Relaxed point defects in Ag2CdO4 (I41/amd)

Each is one defect in a periodic cell, named by the atoms that it adds and removes. Nearby atoms may have rearranged, and its site needn't be the most stable one. Unless it was free, the lattice is the bulk crystal's, which may come from another functional.

One Ag vacancy (Ag19Cd10O40, charge -3), relaxed in r2SCAN:
69
Lattice="8.8654 2.9551 -5.7654 -2.9551 8.8654 -5.7654 8.8654 2.9551 5.7654" pbc="T T T"
O 5.912 11.697 -8.717
O 8.847 11.726 -8.663
Ag 1.481 10.343 -8.649
Ag 4.453 10.321 -8.634
Ag 7.383 10.334 -8.631
O 5.927 8.945 -8.499
Cd 6.023 7.135 -7.106
Cd 12.065 13.317 -7.093
O 7.284 4.948 -6.152
Ag 8.861 6.094 -5.816
O 1.569 10.242 -5.797
O 4.327 10.266 -5.819
O 7.506 10.493 -5.824
O 10.266 10.492 -5.823
Ag 8.89 11.932 -5.779
O 4.338 7.343 -5.673
O 1.583 7.358 -5.695
Ag 2.958 8.802 -5.746
Ag 8.888 9.025 -5.695
O 7.511 7.593 -5.572
O 10.238 7.564 -5.582
O 13.236 12.804 -5.392
Cd 6.117 4.395 -4.462
Cd 11.95 10.545 -4.389
Cd 5.921 10.344 -4.321
O 2.969 2.839 -3.064
O 14.765 8.743 -3.065
O 5.929 2.834 -2.923
O 5.937 5.989 -2.88
O 8.889 6.046 -2.943
O 11.799 6.039 -2.877
Ag 4.433 7.342 -2.865
Ag 7.392 7.388 -2.887
Ag 10.35 7.436 -2.911
Ag 13.3 7.373 -2.935
O 2.983 8.738 -2.896
O 8.846 8.788 -2.895
O 11.856 8.778 -2.945
O 2.927 6 -2.836
Ag 1.482 7.403 -2.84
O 5.895 8.731 -2.83
O 8.852 11.943 -2.846
O 0.017 6.033 -2.708
O 11.813 11.937 -2.703
Cd 8.861 4.433 -1.453
Cd 2.835 4.244 -1.388
Cd 8.658 10.381 -1.309
O 1.533 1.944 -0.376
O 4.542 7.194 -0.195
O 7.272 7.17 -0.205
Ag 5.896 5.737 -0.081
O 10.442 7.423 -0.1
O 13.196 7.408 -0.079
Ag 5.893 2.833 0.006
O 4.516 4.273 0.049
O 10.454 4.499 0.048
O 13.211 4.525 0.027
Ag 11.821 5.964 -0.025
Ag 5.918 8.664 0.042
Ag 11.822 8.861 -0.004
O 7.278 4.271 0.05
O 7.495 9.812 0.379
Cd 2.717 1.461 1.323
Cd 8.755 7.643 1.329
O 8.854 5.832 2.724
O 5.935 3.05 2.893
O 8.87 3.078 2.943
Ag 7.399 4.442 2.857
Ag 10.327 4.456 2.863

One interstitial O atom (Ag20Cd10O41, charge -2), relaxed in r2SCAN:
71
Lattice="8.8654 2.9551 -5.7654 -2.9551 8.8654 -5.7654 8.8654 2.9551 5.7654" pbc="T T T"
O 5.906 11.687 -8.805
O 5.913 8.961 -8.709
Ag 4.427 10.318 -8.671
Ag 7.383 10.333 -8.654
O 8.859 11.699 -8.589
Cd 5.898 7.363 -7.195
Cd 11.852 13.295 -7.236
O 7.548 4.435 -5.885
O 7.406 10.33 -5.861
Ag 8.88 5.923 -5.766
Ag 8.765 8.835 -5.754
Ag 2.968 8.873 -5.751
O 1.591 10.343 -5.842
O 4.335 10.344 -5.846
O 10.08 10.288 -5.804
Ag 8.768 11.819 -5.776
Ag 2.95 5.943 -5.748
O 1.593 7.413 -5.661
O 4.338 7.391 -5.66
O 10.212 7.416 -5.656
O 13.605 13.382 -5.744
O 7.427 7.303 -5.644
O 11.81 12.004 -5.564
Cd 5.938 4.437 -4.393
Cd 11.791 10.329 -4.29
Cd 5.884 10.353 -4.302
O 2.958 8.72 -3.054
O 2.97 2.847 -2.996
O 8.865 6.005 -2.951
O 8.855 8.727 -2.982
O 14.785 8.74 -2.965
O 5.926 2.836 -2.855
O 2.941 6.003 -2.909
Ag 1.477 7.38 -2.857
Ag 4.425 7.358 -2.873
Ag 7.378 7.361 -2.881
Ag 10.338 7.372 -2.888
Ag 13.305 7.383 -2.875
O 8.883 11.933 -2.947
Ag 10.36 13.293 -2.888
O 5.91 5.99 -2.8
O 11.828 6.025 -2.786
O 5.9 8.724 -2.818
O 11.815 8.74 -2.823
O -0.008 6.021 -2.742
O 11.819 11.934 -2.626
Cd 8.837 4.365 -1.47
Cd 8.928 10.304 -1.458
Cd 2.936 4.38 -1.397
O 1.483 1.61 -0.13
O 7.33 7.361 -0.085
O 13.177 7.442 -0.097
O 10.38 7.526 -0.107
Ag 0.149 0.052 -0.029
Ag 5.917 2.936 -0.006
O 13.04 4.472 0.031
Ag 5.956 5.874 0.008
Ag 11.732 5.965 -0.018
O 4.651 7.374 -0.022
Ag 6.007 8.871 -0.008
O 7.318 4.345 0.088
O 4.545 4.387 0.091
O 10.374 4.439 0.069
O 7.392 10.335 0.082
Cd 2.975 1.492 1.446
Cd 8.873 7.434 1.453
O 5.926 3.066 2.827
Ag 7.405 4.434 2.89
Ag 10.365 4.436 2.868
O 8.882 5.798 2.938
O 8.886 3.075 2.977

One interstitial Ag atom (Ag21Cd10O40, charge +1), relaxed in r2SCAN:
71
Lattice="8.8654 2.9551 -5.7654 -2.9551 8.8654 -5.7654 8.8654 2.9551 5.7654" pbc="T T T"
O 5.922 11.691 -8.662
O 5.917 8.99 -8.634
Ag 7.404 10.331 -8.62
O 8.903 11.661 -8.585
Ag 4.475 10.342 -8.387
Cd 5.949 7.364 -7.141
O 13.501 13.305 -6.144
Ag 8.828 11.805 -5.851
O 7.515 4.428 -5.828
O 1.601 10.336 -5.79
O 4.318 10.35 -5.792
O 7.497 10.322 -5.782
O 10.224 10.345 -5.828
Ag 2.976 5.9 -5.731
Ag 8.871 5.912 -5.707
O 4.335 7.374 -5.655
Ag 2.969 8.854 -5.713
Ag 8.867 8.862 -5.708
O 1.614 7.371 -5.645
O 7.511 7.381 -5.609
O 10.229 7.392 -5.607
Ag 11.824 13.274 -4.82
Cd 5.921 4.452 -4.287
Cd 5.922 10.331 -4.274
Cd 11.819 10.307 -4.29
O 2.973 8.625 -3.145
O 2.964 5.949 -2.976
O 8.886 6.029 -2.96
O 8.855 8.744 -2.959
O 14.777 8.824 -2.976
O 2.958 2.828 -2.861
Ag 1.483 7.313 -2.908
Ag 4.451 7.304 -2.899
Ag 7.396 7.368 -2.867
Ag 10.345 7.405 -2.864
Ag 13.29 7.469 -2.896
O 8.864 11.948 -2.894
O 11.848 6.078 -2.799
O 5.894 8.695 -2.802
O -0.011 5.997 -2.736
O 5.948 5.979 -2.733
O 11.793 8.794 -2.726
O 11.824 11.924 -2.655
Ag 4.401 1.476 -2.618
O 5.918 2.848 -2.648
Cd 2.96 10.342 -1.903
Cd 2.925 4.458 -1.374
Cd 8.805 4.471 -1.428
Cd 8.932 10.3 -1.426
O 13.103 4.424 -0.378
Ag 11.793 5.918 -0.078
O 4.543 7.405 -0.066
O 13.196 7.367 -0.062
Ag 5.945 8.857 -0.08
Ag 5.954 11.834 -0.083
O 1.376 1.496 -0.013
O 10.447 4.435 0.02
Ag 5.9 5.919 0.033
O 7.28 7.375 -0.015
O 10.459 7.401 -0.013
O 7.292 10.339 0.023
Ag 5.905 2.966 0.052
O 4.54 4.447 0.112
O 7.262 4.448 0.122
Cd 2.952 1.49 1.492
Cd 8.869 7.386 1.489
O 5.903 3.193 2.619
O 8.838 3.113 2.945
Ag 10.336 4.443 2.914
Ag 7.392 4.506 2.858
O 8.887 5.822 3.032

One interstitial Ag atom (Ag21Cd10O40, charge +2, atomic moments summing to 1 μB), relaxed in r2SCAN:
71
Lattice="8.8654 2.9551 -5.7654 -2.9551 8.8654 -5.7654 8.8654 2.9551 5.7654" pbc="T T T"
O 5.928 11.69 -8.656
O 5.922 8.991 -8.62
Ag 7.411 10.33 -8.612
O 8.91 11.66 -8.587
Ag 4.485 10.344 -8.367
Cd 5.952 7.348 -7.142
O 13.432 13.3 -6.13
O 7.493 4.437 -5.819
O 1.593 10.34 -5.818
O 4.318 10.344 -5.827
O 7.525 10.346 -5.781
O 10.243 10.338 -5.825
Ag 8.872 11.808 -5.836
Ag 2.971 5.9 -5.736
Ag 8.86 5.913 -5.705
O 1.603 7.369 -5.652
O 4.323 7.376 -5.664
Ag 2.959 8.852 -5.732
Ag 8.875 8.863 -5.706
O 7.511 7.392 -5.599
O 10.225 7.384 -5.602
Ag 11.823 13.278 -4.766
Cd 5.912 4.49 -4.269
Cd 5.927 10.336 -4.29
Cd 11.825 10.271 -4.273
O 2.97 8.621 -3.18
O 2.972 5.95 -2.986
O 8.882 6.03 -2.96
O 8.861 8.744 -2.963
O 14.774 8.82 -2.985
Ag 1.487 7.309 -2.921
Ag 4.452 7.313 -2.905
Ag 7.398 7.378 -2.862
Ag 10.344 7.396 -2.86
Ag 13.292 7.459 -2.901
O 8.868 11.949 -2.886
O 2.961 2.825 -2.849
O 11.849 6.065 -2.799
O 5.891 8.71 -2.805
O 5.92 2.845 -2.659
O -0.007 5.994 -2.732
O 5.949 5.997 -2.709
O 11.794 8.777 -2.706
O 11.831 11.928 -2.663
Ag 4.399 1.476 -2.598
Cd 2.955 10.34 -1.954
Cd 2.921 4.471 -1.374
Cd 8.837 4.479 -1.42
Cd 8.901 10.294 -1.42
O 13.168 4.43 -0.368
Ag 11.829 5.917 -0.06
O 4.531 7.395 -0.06
O 13.207 7.378 -0.058
Ag 5.908 8.858 -0.066
O 1.345 1.474 -0.018
Ag 5.908 2.967 0.035
O 10.489 4.432 0.029
Ag 5.902 5.919 0.027
O 7.264 7.399 -0.02
O 10.476 7.376 -0.01
O 7.247 10.343 0.023
O 4.547 4.446 0.109
O 7.267 4.448 0.108
Cd 2.938 1.484 1.48
Cd 8.865 7.384 1.487
O 5.908 3.195 2.588
Ag 7.392 4.506 2.848
O 8.836 3.111 2.944
Ag 10.336 4.441 2.92
O 8.887 5.821 3.033
Ag 8.863 2.967 5.695

One interstitial Cd atom (Ag20Cd11O40, charge +2), relaxed in r2SCAN:
71
Lattice="8.8654 2.9551 -5.7654 -2.9551 8.8654 -5.7654 8.8654 2.9551 5.7654" pbc="T T T"
O 5.892 9.051 -8.699
O 5.93 11.749 -8.703
Ag 7.394 10.375 -8.643
Ag 4.451 10.425 -8.485
O 8.878 11.716 -8.536
Cd 11.847 13.381 -7.471
Cd 5.882 7.414 -7.225
Ag 8.856 2.972 -5.767
O 7.523 4.469 -5.81
Ag 8.882 5.943 -5.754
O 10.275 7.463 -5.803
Ag 8.843 8.895 -5.806
O 10.301 10.342 -5.833
O 4.27 10.416 -5.802
O 7.489 10.365 -5.811
Ag 8.869 11.81 -5.805
O 10.319 13.227 -5.826
O 13.375 13.273 -5.831
Ag 2.985 5.923 -5.742
O 1.608 7.391 -5.687
O 4.315 7.431 -5.685
O 7.513 7.414 -5.718
Ag 2.938 8.899 -5.746
Cd 11.805 8.926 -4.84
Cd 11.855 11.831 -4.848
Cd 5.943 4.451 -4.277
Cd 5.883 10.355 -4.297
O 2.938 2.798 -3.107
O 2.954 6.054 -3.081
O 2.958 8.751 -3.084
O 14.757 8.775 -2.973
O 8.884 11.949 -2.973
O 8.848 6.008 -2.948
Ag 1.476 7.403 -2.931
Ag 4.436 7.402 -2.93
Ag 7.386 7.387 -2.88
O 8.888 8.71 -2.941
Ag 4.42 1.509 -2.768
O 5.901 6.048 -2.772
O 0 6.052 -2.787
Ag 13.313 7.389 -2.773
O 5.913 8.754 -2.787
O 5.887 2.892 -2.707
O 11.85 6.004 -2.714
Ag 10.326 7.333 -2.728
O 11.799 8.713 -2.672
O 11.841 12 -2.676
Cd 2.919 4.386 -1.689
Cd 8.915 10.344 -1.468
Cd 8.872 4.45 -1.397
O 4.519 1.522 -0.052
O 4.464 4.554 -0.059
O 4.482 7.439 -0.068
Ag 5.942 8.886 -0.055
O 1.349 1.491 -0.044
Ag 5.853 3.017 0.024
Ag 11.885 5.898 0.03
Ag 5.915 5.969 -0.045
O 7.294 7.415 -0.048
O 10.516 7.363 -0.031
O 13.222 7.388 -0.046
O 7.271 10.367 0.027
O 10.504 4.433 0.078
O 7.234 4.481 0.074
Cd 2.933 1.485 1.483
Cd 8.898 7.408 1.468
O 5.929 3.15 2.642
Ag 10.332 4.415 2.86
Ag 7.399 4.489 2.856
O 8.836 3.092 2.986
O 8.895 5.812 2.992

O in place of one Ag atom (Ag19Cd10O41, charge +1), loosely relaxed in r2SCAN:
70
Lattice="8.8654 2.9551 -5.7654 -2.9551 8.8654 -5.7654 8.8654 2.9551 5.7654" pbc="T T T"
O 5.938 9.017 -8.711
Ag 1.49 10.328 -8.638
Ag 4.452 10.353 -8.588
Ag 7.411 10.399 -8.637
O 5.908 11.723 -8.614
O 8.886 11.77 -8.569
Cd 11.703 13.391 -7.27
Cd 5.908 7.417 -7.204
O 4.283 10.375 -5.863
O 7.547 4.009 -5.796
Ag 8.881 5.693 -5.834
Ag 8.792 8.716 -5.753
Ag 2.961 8.856 -5.757
O 7.47 10.244 -5.831
O 10.155 10.211 -5.838
O 1.584 10.312 -5.848
Ag 8.84 11.724 -5.755
O 7.47 7.165 -5.655
O 10.142 7.245 -5.708
O 1.634 7.361 -5.683
O 4.329 7.375 -5.669
O 10.229 13.21 -5.683
O 13.561 13.546 -5.739
O 8.362 2.911 -5.488
Cd 11.796 10.342 -4.354
Cd 5.865 10.359 -4.317
Cd 5.752 4.44 -4.247
O 3.004 2.846 -3.021
O 8.873 6.026 -2.972
O 2.99 8.793 -2.954
O 14.764 8.801 -2.991
O 8.863 11.939 -2.958
O 2.966 6.058 -2.925
Ag 1.501 7.442 -2.854
Ag 7.402 7.402 -2.885
Ag 10.347 7.396 -2.89
Ag 13.3 7.421 -2.917
O 8.869 8.764 -2.948
O 5.917 2.83 -2.78
O 5.923 6.04 -2.787
O 11.837 6.036 -2.831
Ag 4.45 7.415 -2.847
O 5.932 8.775 -2.778
O 11.812 8.765 -2.817
O 11.853 11.939 -2.82
O 0.028 6.089 -2.708
Cd 2.873 4.389 -1.459
Cd 8.827 4.516 -1.371
Cd 8.78 10.417 -1.393
O 1.521 1.561 -0.353
O 7.199 7.324 -0.127
O 10.492 7.35 -0.095
O 13.211 7.335 -0.133
O 4.5 7.532 -0.128
Ag 5.843 2.966 0
Ag 5.793 5.938 -0.023
Ag 11.832 5.855 -0.001
Ag 11.848 8.839 -0.03
Ag 6.012 8.913 0.049
O 4.451 4.438 0.09
O 10.47 4.379 0.116
O 7.17 4.464 0.081
O 7.686 9.853 0.368
Cd 2.843 1.493 1.37
Cd 8.828 7.656 1.354
O 5.94 3.134 2.766
Ag 7.406 4.512 2.797
Ag 10.351 4.478 2.842
O 8.883 5.877 2.81
O 8.861 3.148 2.89

O in place of one Ag atom (Ag19Cd10O41, charge -1), loosely relaxed in r2SCAN:
70
Lattice="8.8654 2.9551 -5.7654 -2.9551 8.8654 -5.7654 8.8654 2.9551 5.7654" pbc="T T T"
O 5.931 8.974 -8.691
Ag 4.447 10.318 -8.61
Ag 7.4 10.354 -8.622
O 5.902 11.689 -8.627
O 8.889 11.711 -8.572
Cd 5.901 7.369 -7.197
Cd 11.819 13.326 -7.226
O 7.599 4.164 -5.866
Ag 8.914 5.812 -5.82
Ag 2.985 5.923 -5.754
Ag 2.961 8.892 -5.754
O 7.432 10.337 -5.834
O 10.132 10.288 -5.81
O 1.597 10.351 -5.814
O 4.28 10.41 -5.842
Ag 8.824 11.797 -5.773
O 1.632 7.397 -5.707
O 4.328 7.411 -5.662
O 10.117 7.392 -5.652
Ag 8.748 8.809 -5.731
O 10.23 13.259 -5.72
O 13.515 13.62 -5.685
O 7.436 7.236 -5.64
Cd 5.924 4.363 -4.303
Cd 5.85 10.284 -4.319
Cd 11.776 10.302 -4.35
O 2.99 2.792 -3.076
O 8.866 5.993 -2.966
O 14.76 8.751 -2.965
O 8.86 11.891 -2.976
Ag 7.391 7.356 -2.89
Ag 10.343 7.358 -2.889
Ag 13.295 7.371 -2.905
O 2.986 8.709 -2.891
O 8.861 8.724 -2.947
Ag 10.351 13.24 -2.897
O 5.907 2.791 -2.789
O 2.945 5.968 -2.793
O 5.934 5.971 -2.811
O 11.828 5.999 -2.838
Ag 4.436 7.322 -2.817
Ag 1.494 7.364 -2.811
O 5.903 8.706 -2.799
O 11.812 8.725 -2.821
O 11.844 11.896 -2.814
O 0.006 6.026 -2.716
Cd 2.841 4.153 -1.377
Cd 8.801 4.442 -1.397
Cd 8.787 10.351 -1.407
O 1.724 1.918 -0.375
O 7.181 7.428 -0.088
O 10.49 7.4 -0.074
O 13.218 7.387 -0.06
O 4.489 7.588 -0.087
Ag 5.853 3.012 0.009
O 10.462 4.447 0.04
Ag 11.84 5.907 -0.015
O 17.342 5.933 -0.043
Ag 5.794 6.009 -0.021
O 4.47 4.482 0.075
O 7.17 4.526 0.066
Ag 5.971 9.016 0.056
O 7.616 10.01 0.338
Cd 2.823 1.392 1.38
Cd 8.818 7.573 1.373
O 5.929 3.078 2.79
O 8.852 3.098 2.833
Ag 10.343 4.42 2.807
Ag 7.398 4.458 2.808
O 8.877 5.822 2.808

O in place of one Cd atom (Ag20Cd9O41, charge -2), loosely relaxed in r2SCAN:
70
Lattice="8.8654 2.9551 -5.7654 -2.9551 8.8654 -5.7654 8.8654 2.9551 5.7654" pbc="T T T"
O 5.914 11.614 -8.865
O 5.897 8.936 -8.779
Ag 4.435 10.325 -8.661
Ag 7.379 10.306 -8.67
Ag 1.477 10.335 -8.629
O 8.871 11.666 -8.564
Cd 5.868 7.394 -7.22
Cd 11.786 13.277 -7.225
O 7.473 4.457 -5.866
O 1.51 10.229 -5.851
O 4.281 10.259 -5.854
O 10.247 10.294 -5.874
Ag 8.848 2.99 -5.775
Ag 8.844 5.924 -5.773
Ag 2.918 8.806 -5.751
Ag 8.856 8.856 -5.781
O 7.503 10.323 -5.848
Ag 8.887 11.804 -5.757
O 1.57 7.313 -5.666
O 4.32 7.362 -5.67
O 7.472 7.394 -5.716
O 10.217 7.382 -5.712
O 13.381 13.357 -5.718
O 10.272 13.273 -5.646
Cd 5.891 10.316 -4.37
Cd 5.929 4.431 -4.286
Cd 11.804 10.351 -4.321
O 8.874 6.108 -3.104
O 2.973 6.009 -2.973
O 2.938 8.74 -2.979
O 14.795 8.743 -2.969
O 8.876 8.78 -3.004
O 2.955 2.836 -2.946
Ag 1.475 7.357 -2.887
Ag 4.434 7.391 -2.881
Ag 7.398 7.406 -2.9
Ag 10.349 7.401 -2.908
Ag 13.304 7.387 -2.9
O 8.865 11.927 -2.944
O 5.901 2.834 -2.777
O 0.019 5.98 -2.792
O 5.91 6.036 -2.784
O 11.841 6.031 -2.817
O 5.887 8.772 -2.787
O 11.855 8.767 -2.784
O 11.796 11.915 -2.764
Cd 2.959 4.436 -1.437
Cd 8.868 10.321 -1.437
O 8.279 4.474 -0.619
O 1.35 1.504 -0.091
O 10.481 7.365 -0.077
O 13.234 7.387 -0.096
O 4.483 7.494 -0.117
O 7.244 7.473 -0.092
Ag 5.851 2.907 -0.023
Ag 11.856 5.888 0.014
Ag 5.855 5.952 -0.02
Ag 11.837 8.826 0.007
Ag 5.881 8.926 -0.012
O 4.505 4.431 0.101
O 7.266 10.389 0.059
O 7.26 4.437 0.209
O 10.554 4.417 0.163
Cd 8.849 7.392 1.387
Cd 2.898 1.451 1.476
O 5.921 3.063 2.788
O 8.867 3.058 2.923
Ag 7.394 4.422 2.902
Ag 10.343 4.425 2.863
O 8.863 5.789 2.921

O in place of one Cd atom (Ag20Cd9O41, charge -1, atomic moments summing to 0.9 μB), loosely relaxed in r2SCAN:
70
Lattice="8.8654 2.9551 -5.7654 -2.9551 8.8654 -5.7654 8.8654 2.9551 5.7654" pbc="T T T"
O 5.902 11.619 -8.878
O 5.898 8.943 -8.79
Ag 4.431 10.324 -8.674
Ag 7.373 10.318 -8.675
Ag 1.475 10.336 -8.618
O 8.866 11.676 -8.563
Cd 5.886 7.39 -7.24
Cd 11.762 13.296 -7.235
O 7.473 4.46 -5.865
O 10.233 10.329 -5.877
Ag 8.837 2.983 -5.773
Ag 8.85 5.926 -5.77
Ag 2.924 8.809 -5.752
Ag 8.86 8.865 -5.785
O 1.562 10.303 -5.801
O 4.287 10.273 -5.826
O 7.496 10.327 -5.847
O 1.571 7.332 -5.675
O 4.315 7.363 -5.694
O 7.481 7.399 -5.724
O 10.227 7.392 -5.704
Ag 8.856 11.813 -5.746
O 13.37 13.336 -5.731
Cd 5.923 4.426 -4.287
Cd 5.922 10.309 -4.332
Cd 11.772 10.345 -4.303
O 8.864 6.095 -3.107
O 2.964 6.015 -2.97
O 2.94 8.743 -2.977
O 14.787 8.743 -3.005
O 8.865 8.771 -3.014
O 2.954 2.836 -2.924
Ag 1.471 7.368 -2.883
Ag 4.429 7.389 -2.88
Ag 7.393 7.394 -2.912
Ag 10.335 7.392 -2.904
Ag 13.297 7.388 -2.905
O 8.863 11.929 -2.921
O 5.902 2.832 -2.768
O 0.012 5.996 -2.775
O 5.904 6.03 -2.779
O 11.834 6.035 -2.802
O 5.888 8.759 -2.772
O 11.841 8.757 -2.778
O 11.795 11.916 -2.761
Cd 2.957 4.447 -1.435
Cd 8.858 10.3 -1.443
O 8.361 4.463 -0.781
O 1.346 1.491 -0.082
O 4.515 7.412 -0.071
O 10.464 7.371 -0.068
O 13.203 7.368 -0.088
O 7.243 7.454 -0.063
Ag 5.914 2.905 -0.025
O 7.33 4.434 0.047
Ag 11.821 5.884 0.03
Ag 5.915 5.955 -0.023
Ag 11.827 8.828 0.002
Ag 5.869 8.913 -0.012
O 7.247 10.367 0.05
O 4.584 4.433 0.059
O 13.192 4.411 0.113
O 10.512 4.419 0.268
Cd 8.873 7.402 1.432
Cd 2.881 1.464 1.489
O 5.913 3.064 2.756
O 8.857 3.062 2.936
Ag 7.384 4.423 2.896
Ag 10.34 4.426 2.891
O 8.852 5.787 2.939

O in place of one Cd atom (Ag20Cd9O41, charge +1, atomic moments summing to 0.9 μB), loosely relaxed in r2SCAN:
70
Lattice="8.8654 2.9551 -5.7654 -2.9551 8.8654 -5.7654 8.8654 2.9551 5.7654" pbc="T T T"
O 5.88 11.621 -9
O 5.906 8.95 -8.821
Ag 4.419 10.31 -8.752
Ag 7.36 10.34 -8.714
O 8.844 11.701 -8.564
Cd 5.885 7.419 -7.237
Cd 11.666 13.316 -7.175
O 7.482 4.448 -5.812
Ag 8.876 5.908 -5.752
Ag 2.987 8.846 -5.762
Ag 8.854 8.854 -5.796
O 4.423 10.243 -5.823
O 7.412 10.253 -5.818
O 1.705 10.407 -5.825
O 10.137 10.422 -5.838
Ag 8.641 11.802 -5.804
O 4.306 7.334 -5.699
O 1.571 7.429 -5.699
O 7.509 7.374 -5.739
O 10.255 7.398 -5.744
O 13.357 13.283 -5.745
Cd 11.807 10.332 -4.37
Cd 5.843 4.429 -4.327
Cd 5.913 10.308 -4.197
O 8.865 6.089 -3.241
O 8.842 8.763 -3.055
O 2.94 2.823 -2.956
Ag 7.387 7.373 -2.952
Ag 10.327 7.401 -2.986
O 14.783 8.742 -2.982
O 8.827 11.93 -2.983
O 2.941 6.022 -2.912
Ag 13.288 7.397 -2.908
O 2.941 8.742 -2.911
Ag 10.323 13.273 -2.906
O 5.891 2.8 -2.84
O 5.901 6.015 -2.8
O 11.812 6.048 -2.842
Ag 1.464 7.39 -2.829
Ag 4.419 7.374 -2.831
O 11.809 8.752 -2.82
O 11.802 11.918 -2.825
O -0.028 6.053 -2.697
O 5.912 8.71 -2.701
Cd 8.859 10.294 -1.474
Cd 3.082 4.406 -1.407
O 8.852 4.462 -0.692
Ag 6.138 2.925 -0.052
O 4.611 7.3 -0.074
O 13.042 7.312 -0.054
O 1.355 1.455 -0.045
O 4.806 4.412 0.003
O 12.902 4.444 0.007
Ag 6.107 5.922 -0.034
Ag 11.568 5.929 -0.036
Ag 17.692 5.906 0.015
O 7.333 7.474 -0.046
O 10.323 7.472 -0.048
Ag 5.892 8.871 -0.03
Ag 11.756 8.871 0.007
O 7.238 10.35 0.028
O 7.668 4.433 0.167
O 10.04 4.429 0.182
Cd 2.998 1.468 1.437
Cd 8.83 7.41 1.575
O 5.898 3.074 2.802
Ag 7.374 4.425 2.97
Ag 10.328 4.429 2.972
O 8.854 3.062 3.076
O 8.847 5.791 3.085

Ag in place of one O atom (Ag21Cd10O39, charge +1), loosely relaxed in r2SCAN:
70
Lattice="8.8654 2.9551 -5.7654 -2.9551 8.8654 -5.7654 8.8654 2.9551 5.7654" pbc="T T T"
O 5.895 9.002 -8.766
O 5.888 11.719 -8.752
Ag 4.405 10.35 -8.667
Ag 7.375 10.358 -8.682
O 8.859 11.709 -8.595
Cd 5.875 7.284 -7.366
Cd 11.689 13.294 -7.184
O 4.268 10.377 -6.01
O 7.554 10.412 -6.013
Ag 8.921 8.963 -5.866
O 10.268 10.446 -5.865
O 7.47 4.556 -5.77
O 7.447 7.573 -5.777
Ag 2.903 8.935 -5.836
O 13.415 13.385 -5.772
Ag 8.831 3.078 -5.693
Ag 2.996 5.997 -5.719
Ag 8.819 6.041 -5.717
O 4.367 7.537 -5.731
O 10.227 7.464 -5.682
Ag 8.875 11.901 -5.725
O 1.601 7.435 -5.626
Cd 5.92 9.373 -5.023
Cd 5.87 4.444 -4.251
Cd 11.818 10.312 -4.3
O 14.739 8.736 -3.102
O 2.985 2.882 -2.971
O 2.968 6.044 -2.899
O 8.874 6.023 -2.87
Ag 13.328 7.344 -2.888
Ag 1.469 7.395 -2.884
O 8.898 8.728 -2.929
O 2.953 8.751 -2.932
O 5.931 8.797 -2.896
O 8.834 11.909 -2.946
O 5.88 2.833 -2.781
O -0.011 6.04 -2.835
O 5.915 6.064 -2.752
Ag 4.425 7.406 -2.804
Ag 7.42 7.389 -2.804
Ag 10.376 7.365 -2.832
O 11.853 8.72 -2.783
O 11.797 11.935 -2.808
O 11.844 5.997 -2.733
Ag 5.918 10.987 -2.581
Cd 2.993 4.395 -1.411
Cd 8.879 4.372 -1.386
Cd 8.958 10.329 -1.431
O 4.506 1.552 -0.11
O 4.562 7.451 -0.05
O 7.266 7.46 -0.06
O 13.201 7.468 -0.057
O 1.306 1.61 0
Ag 5.9 3.011 0.01
Ag 5.918 5.966 0.038
O 10.494 7.488 -0.043
Ag 5.905 8.937 0.032
O 7.236 10.452 -0.018
O 4.555 4.489 0.136
O 7.272 4.475 0.124
O 10.467 4.512 0.146
Ag 11.83 5.993 0.055
O 13.177 4.509 0.182
Cd 8.875 7.376 1.444
Cd 2.967 1.508 1.458
O 5.934 3.009 2.789
Ag 7.435 4.388 2.861
Ag 10.298 4.426 2.903
Ag 13.261 4.426 2.894
O 8.849 5.753 2.934

Ag in place of one O atom (Ag21Cd10O39, charge -1, atomic moments summing to 1.8 μB), loosely relaxed in r2SCAN:
70
Lattice="8.8654 2.9551 -5.7654 -2.9551 8.8654 -5.7654 8.8654 2.9551 5.7654" pbc="T T T"
O 5.908 8.995 -8.771
Ag 4.419 10.345 -8.663
Ag 7.381 10.356 -8.685
O 5.898 11.721 -8.74
O 8.86 11.717 -8.583
Cd 5.886 7.253 -7.38
Cd 11.695 13.328 -7.187
O 4.274 10.415 -6
O 7.544 10.413 -5.99
Ag 8.914 8.968 -5.859
O 10.276 10.431 -5.858
O 7.471 4.543 -5.752
O 7.424 7.592 -5.773
Ag 2.907 8.967 -5.84
O 13.404 13.359 -5.753
Ag 8.831 3.059 -5.704
Ag 2.994 6.005 -5.722
Ag 8.822 6.055 -5.726
O 10.245 7.5 -5.667
O 4.389 7.592 -5.743
Ag 8.878 11.911 -5.711
O 1.59 7.489 -5.628
Cd 5.907 9.331 -5.048
Cd 5.862 4.411 -4.263
Cd 11.819 10.3 -4.297
O 14.692 8.742 -3.119
O 3.049 2.921 -2.994
O 8.882 11.908 -2.979
Ag 4.413 1.484 -2.873
O -0.009 6.034 -2.863
O 2.952 6.039 -2.902
O 8.868 6.01 -2.87
Ag 13.312 7.342 -2.887
Ag 1.465 7.396 -2.886
O 8.884 8.73 -2.915
O 2.949 8.752 -2.91
O 5.926 8.782 -2.896
O 5.911 2.838 -2.76
O 5.911 6.051 -2.775
Ag 4.416 7.397 -2.805
Ag 7.415 7.379 -2.806
Ag 10.363 7.363 -2.823
O 11.833 8.725 -2.771
O 11.814 11.93 -2.812
O 11.822 5.986 -2.734
Ag 5.985 10.958 -2.614
Cd 2.972 4.377 -1.419
Cd 8.883 4.374 -1.378
Cd 8.974 10.363 -1.44
O 4.486 1.561 -0.111
O 13.215 7.442 -0.062
O 4.553 7.454 -0.057
O 7.274 7.458 -0.061
O 10.47 7.452 -0.057
O 1.309 1.59 0.002
Ag 5.885 3.025 0.015
Ag 5.914 5.974 0.04
Ag 5.908 8.931 0.027
O 7.252 10.431 -0.02
O 4.537 4.513 0.128
O 7.268 4.487 0.115
O 10.45 4.527 0.148
Ag 11.828 5.992 0.056
O 13.197 4.531 0.187
Cd 2.949 1.503 1.456
Cd 8.893 7.309 1.453
O 5.887 2.993 2.76
Ag 7.466 4.343 2.864
Ag 10.28 4.412 2.922
O 8.835 5.82 3.026
